Relaxed surfaces of NiThB2O6 (R-3)

Miller indices refer to the conventional cell with roughly a = 4.9 Å, c = 16.1 Å. A slab's termination, or an adsorbate's site, needn't be the most stable one. Unless it was free, the lattice is the bulk crystal's, which may come from another functional.

A (10-14) slab (16 B, 8 Ni, 48 O and 8 Th atoms), relaxed in r2SCAN+U:
80
Lattice="9.1676 0 0 3.9757 8.2606 0 0 0 26.1879" pbc="T T F"
O 8.88 3.263 8.028
O 6.284 7.394 8.028
O 6.992 0.047 8.067
O 4.396 4.178 8.067
O 1.789 2.216 8.586
B 10.123 3.327 8.611
O 8.361 6.346 8.586
B 7.527 7.458 8.611
Th 0.388 0.196 8.708
O 5.982 2.194 8.7
Th 6.959 4.326 8.708
O 3.386 6.324 8.7
Ni 3.906 2.334 8.842
Ni 10.478 6.465 8.842
B 6.848 1.134 8.87
B 4.252 5.265 8.87
O 3.923 0.315 9.359
O 10.495 4.445 9.359
O 7.842 1.259 9.846
O 5.246 5.389 9.846
O 3.75 2.96 10.779
O 10.321 7.09 10.779
O 7.656 3.996 10.861
O 5.06 8.126 10.861
O 9.831 2.099 11.634
B 4.857 3.083 11.601
Th 11.001 4.126 11.629
O 7.235 6.229 11.634
B 11.429 7.213 11.601
Th 8.405 8.256 11.629
B 1.369 0.923 11.706
Ni 7.741 2.022 11.69
B 7.94 5.053 11.705
Ni 5.145 6.153 11.69
O 5.674 1.987 11.751
O 3.078 6.118 11.751
O 7.635 0.047 12.407
O 5.039 4.177 12.407
O 2.462 0.825 12.534
O 9.033 4.955 12.534
O 7.677 2.667 13.654
O 5.081 6.797 13.654
O 2.503 3.444 13.781
O 9.075 7.575 13.781
O 4.465 1.504 14.437
O 11.036 5.634 14.437
Ni 2.397 1.469 14.498
B 8.77 2.568 14.482
Ni 8.969 5.599 14.498
B 6.174 6.699 14.482
B 5.281 0.408 14.587
O 9.475 1.393 14.554
Th 5.709 3.496 14.559
B 2.685 4.539 14.587
O 6.879 5.523 14.554
Th 12.281 7.626 14.559
O 9.054 3.626 15.327
O 6.458 7.756 15.327
O 6.389 0.531 15.409
O 3.793 4.662 15.409
O 2.297 2.232 16.342
O 8.869 6.363 16.342
O 6.215 3.176 16.828
O 3.619 7.307 16.829
Ni 6.232 1.157 17.346
B 3.29 2.357 17.318
Ni 3.636 5.287 17.346
B 9.862 6.487 17.318
O 4.157 1.298 17.488
Th 9.751 3.295 17.48
O 10.729 5.428 17.488
Th 7.155 7.426 17.48
B 9.184 0.164 17.577
O 8.35 1.276 17.602
B 6.587 4.294 17.577
O 5.754 5.406 17.602
O 3.147 3.444 18.121
O 9.718 7.574 18.121
O 1.259 0.228 18.16
O 7.83 4.358 18.16

A (10-11) slab (16 B, 8 Ni, 48 O and 8 Th atoms), relaxed in r2SCAN+U:
80
Lattice="6.0371 0 0 2.0951 8.9249 0 0 0 32.0479" pbc="T T F"
O 0.829 0.601 8.378
Ni 6.046 2.384 8.467
O 4.913 4.137 8.546
O 1.153 4.002 8.732
O 5.228 8.806 8.773
B 2.054 0.691 9.03
B 6.059 4.779 9.012
O 6.107 5.916 9.768
O 2.857 6.217 9.828
Th 7.082 8.139 9.777
O 2.207 1.702 9.996
O 5.097 1.679 10.019
Th 3.094 3.858 10.027
B 3.436 6.873 10.876
O 3.067 8.189 11.047
B 5.512 2.333 11.151
O 5.048 3.615 11.333
O 5.91 8.702 11.746
Ni 1.97 0.801 11.917
O 1.761 4.28 11.913
Ni 5.992 5.286 11.942
O 4.117 6.203 11.884
O 6.187 1.729 12.166
O 7.033 6.886 12.749
O 2.914 2.414 12.831
B 6.465 8.148 12.875
B 2.311 3.644 13.003
O 5.509 4.524 13.829
O 3.645 8.855 13.781
Th 3.044 6.602 13.929
Th 4.946 2.232 14.056
O 6.576 8.837 14.065
O 2.451 4.323 14.193
B 1.616 0.656 14.942
B 5.633 5.186 15.022
O 0.987 1.875 15.1
O 5.073 6.435 15.145
O 1.863 7.01 15.927
O 3.716 2.527 15.995
Ni 6.08 8.028 15.984
O 2.197 0.085 16.053
Ni 1.928 3.509 16.064
O 6.145 4.527 16.121
O 4.926 0.737 16.948
O 2.935 5.102 16.903
B 2.375 6.35 17.026
B 4.297 1.956 17.105
O 5.557 7.213 17.854
Th 0.967 0.38 17.991
O 1.432 2.699 17.983
Th 4.964 4.935 18.119
O 2.499 7.013 18.219
O 4.364 2.682 18.267
B 5.697 7.893 19.045
O 2.999 0.198 19.217
B 1.543 3.389 19.173
O 7.013 4.651 19.299
O 5.763 0.883 19.882
Ni 3.943 1.811 20.13
Ni 2.016 6.251 20.106
O 6.247 7.257 20.135
O 3.891 5.334 20.164
O 2.098 2.834 20.302
O 2.96 7.922 20.715
B 0.401 0.279 20.897
O 4.941 3.347 21.001
B 4.573 4.663 21.171
O 0.816 0.933 22.029
Th 4.914 7.679 22.021
O 3.706 0.909 22.052
O 5.151 5.319 22.219
Th 0.926 3.397 22.271
O 1.901 5.621 22.28
B 3.859 1.921 23.018
B 1.95 6.757 23.035
O 2.78 2.73 23.275
O 6.855 7.534 23.315
O 3.095 7.4 23.502
Ni 5.904 0.228 23.581
O 5.084 2.011 23.67

A (0001) slab (8 B, 4 Ni, 24 O and 4 Th atoms), relaxed in r2SCAN+U with the first 18 atoms held:
40
Lattice="4.8784 0 0 0 8.4496 0 0 0 26.2998" pbc="T T F"
O 0.579 1.248 11.906
O 3.23 3.1 11.906
O 1.069 4.102 11.906
O 3.018 5.473 11.906
O 0.791 7.324 11.906
O 3.508 8.327 11.906
B 0 0 11.964
B 2.439 4.225 11.964
Ni 0 2.817 13.15
Ni 2.439 7.041 13.15
B 2.439 1.408 14.336
B 0 5.633 14.336
O 1.86 0.161 14.394
O 3.809 1.531 14.394
O 1.648 2.534 14.394
O 4.299 4.385 14.394
O 1.37 5.756 14.394
O 4.087 6.758 14.394
Ni 2.514 4.125 8.229
O 1.695 5.702 8.727
O 1.394 2.748 8.828
O 4.288 4.039 8.786
B 0.009 2.79 8.888
B 2.359 6.911 8.99
O 4.173 1.689 9.124
O 3.703 6.928 9.071
O 1.56 7.933 9.361
Th 2.411 1.286 10.468
Th 0.043 5.752 10.468
Th 0.028 0.122 15.831
Th 2.396 4.106 15.831
O 0.879 1.925 16.938
O 3.615 2.931 17.228
O 3.142 8.17 17.176
B 0.08 2.947 17.31
B 2.43 7.068 17.412
O 3.029 5.82 17.512
O 1.044 7.11 17.472
O 0.745 4.155 17.574
Ni 4.803 5.732 18.071

A (10-17) slab (12 B, 6 Ni, 36 O and 6 Th atoms), relaxed in r2SCAN+U with the first 23 atoms held:
60
Lattice="4.8784 0 0 2.4392 11.2112 0 0 0 27.2159" pbc="T T F"
Th 4.878 3.681 11.31
O 3.23 0.775 11.357
O 1.069 1.656 11.835
B 2.439 1.736 11.944
O 4.299 8.216 12.145
Ni 2.439 11.144 12.316
O 3.018 2.861 12.487
B 4.878 9.341 12.688
O 6.248 9.421 12.798
Th 2.439 7.396 13.322
O 4.087 10.303 13.276
O 5.669 4.489 13.369
O 3.508 5.371 13.847
B 4.878 5.451 13.957
O 4.299 0.72 14.158
Ni 2.439 3.648 14.329
O 5.457 6.576 14.499
B 4.878 1.845 14.7
O 1.37 1.925 14.81
O 4.087 2.806 15.288
Th 4.878 11.111 15.335
O 3.23 8.204 15.381
O 5.947 9.086 15.859
O 3.431 4.837 7.591
B 4.341 5.62 7.997
O 4.375 0.571 8.221
O 5.263 6.363 8.412
B 5.082 1.645 8.647
O 1.594 1.672 8.622
Ni 2.65 3.349 8.556
O 4.425 2.74 9.213
O 3.835 8.759 9.232
Th 5.125 10.838 9.406
O 6.346 8.908 9.829
B 2.774 9.295 9.888
O 1.991 4.313 10.159
Ni 5.022 7.37 10.178
O 3.042 10.513 10.515
B 2.473 5.523 10.655
O 3.828 5.706 10.701
O 1.62 6.394 11.277
B 2.423 9.161 15.93
O 1.822 4.522 16.161
Ni 4.852 7.399 16.297
O 2.973 10.341 16.388
B 2.44 5.607 16.729
O 3.806 5.67 16.857
O 1.645 6.619 17.28
Th 4.914 3.618 17.446
O 3.048 0.438 17.584
B 2.342 1.552 18.035
O 0.949 1.452 18.083
Ni 2.393 10.951 18.147
O 4.439 8.369 18.167
O 2.936 2.742 18.261
B 3.328 8.325 18.978
O 2.265 9.177 18.976
O 5.419 4.854 19.232
Th 5.756 6.91 19.371
O 3.28 7.25 19.879
